Relaxed crystal structures

KSbSe2 (R-3m), relaxed in r2SCAN+rVV10:
{"group": "R-3m", "cell": {"a": 4.174, "c": 22.91}, "sites": [["K", "3a", 0, 0, 0], ["Sb", "3b", 0, 0, 0.5], ["Se", "6c", 0, 0, 0.237]]}
